Relaxed crystal structures

Fe2AlVO6 (R3), relaxed in r2SCAN+U:
{"group": "R3", "cell": {"a": 4.993, "c": 13.571}, "sites": [["Fe", "3a", 0, 0, 0.358], ["Fe", "3a", 0, 0, 0.6392], ["V", "3a", 0, 0, 0.1487], ["Al", "3a", 0, 0, 0.8468], ["O", "9b", 0.3206, 0.0185, 0.2459], ["O", "9b", 0.7025, 1.0003, 0.752]]}

MgFeHfVO6 (R3), relaxed in r2SCAN+U:
{"group": "R3", "cell": {"a": 5.167, "c": 13.978}, "sites": [["Fe", "3a", 0, 0, 0.356], ["Hf", "3a", 0, 0, 0.641], ["V", "3a", 0, 0, 0.1465], ["Mg", "3a", 0, 0, 0.8512], ["O", "9b", 0.2935, -0.0044, 0.2444], ["O", "9b", 0.6876, 0.9954, 0.7452]]}

La2FeVO6 (P21/c), relaxed in r2SCAN+U:
{"group": "P2_1/n", "cell": {"a": 5.573, "b": 5.597, "c": 7.811, "beta": 90.25}, "sites": [["La", "4e", 0.9919, 0.0338, 0.2509], ["Fe", "2b", 0.5, 0, 0], ["V", "2c", 0, 0.5, 0], ["O", "4e", 0.0764, 0.4854, 0.2469], ["O", "4e", 0.7113, 0.2829, 0.042], ["O", "4e", 0.7106, 0.2814, 0.4601]]}

LiFe3Hf2V2O12 (R3), relaxed in r2SCAN+U:
{"group": "R3", "cell": {"a": 5.167, "c": 28.012}, "sites": [["Hf", "3a", 0, 0, 0.076], ["Fe", "3a", 0, 0, 0.1783], ["Fe", "3a", 0, 0, 0.3239], ["V", "3a", 0, 0, 0.4301], ["V", "3a", 0, 0, 0.5763], ["Fe", "3a", 0, 0, 0.6782], ["Li", "3a", 0, 0, 0.8123], ["Hf", "3a", 0, 0, 0.9208], ["O", "9b", 0.6901, -0.0215, 0.1252], ["O", "9b", 0.2919, -0.0125, 0.3758], ["O", "9b", 0.6987, 0.0008, 0.6268], ["O", "9b", 0.3252, 0.0006, 0.8789]]}

MgFe2Al2HfV2O12 (P1), relaxed in r2SCAN+U:
{"group": "P1", "cell": {"a": 5.008, "b": 5.014, "c": 9.646, "alpha": 74.95, "beta": 75.2, "gamma": 60.63}, "sites": [["Mg", "1a", 0, 0, 0], ["Fe", "1a", 0.3722, 0.3507, 0.922], ["Fe", "1a", 0.8792, 0.8519, 0.4212], ["Al", "1a", 0.1058, 0.095, 0.7027], ["Al", "1a", 0.2665, 0.2402, 0.2332], ["Hf", "1a", 0.5019, 0.4941, 0.4992], ["V", "1a", 0.6136, 0.605, 0.1807], ["V", "1a", 0.7571, 0.7471, 0.7419], ["O", "1a", 0.0599, 0.3509, 0.8362], ["O", "1a", 0.1152, 0.8158, 0.6002], ["O", "1a", 0.2869, 0.5077, 0.3292], ["O", "1a", 0.3158, 0.9861, 0.098], ["O", "1a", 0.3606, 0.7489, 0.8362], ["O", "1a", 0.4753, 0.1007, 0.5997], ["O", "1a", 0.5337, 0.8609, 0.3306], ["O", "1a", 0.5839, 0.3177, 0.0923], ["O", "1a", 0.7604, 0.0487, 0.834], ["O", "1a", 0.8323, 0.4708, 0.5956], ["O", "1a", 0.8866, 0.2514, 0.3339], ["O", "1a", 0.9804, 0.5888, 0.0992]]}

Fe2AlVO6 (R3), relaxed in HSE06:
{"group": "R3", "cell": {"a": 4.978, "c": 13.541}, "sites": [["Fe", "3a", 0, 0, 0.358], ["Fe", "3a", 0, 0, 0.6387], ["V", "3a", 0, 0, 0.1488], ["Al", "3a", 0, 0, 0.8461], ["O", "9b", 0.3201, 0.017, 0.2456], ["O", "9b", 0.703, 0.0019, 0.7512]]}

Fe2AlVO6 (Pna21), relaxed in r2SCAN+U:
{"group": "Pna2_1", "cell": {"a": 5.093, "b": 8.647, "c": 9.379}, "sites": [["Al", "4a", 0.1729, 0.1559, 0], ["Fe", "4a", 0.1787, 0.1538, 0.5819], ["Fe", "4a", 0.6711, 0.0338, 0.801], ["V", "4a", 0.8133, 0.1623, 0.3043], ["O", "4a", 0.968, 0.327, 0.4273], ["O", "4a", 0.505, 0.494, 0.4331], ["O", "4a", 0.658, 0.9978, 0.2012], ["O", "4a", 0.1612, 0.16, 0.1902], ["O", "4a", 0.8374, 0.1692, 0.6743], ["O", "4a", 0.5003, 0.1768, 0.9435]]}
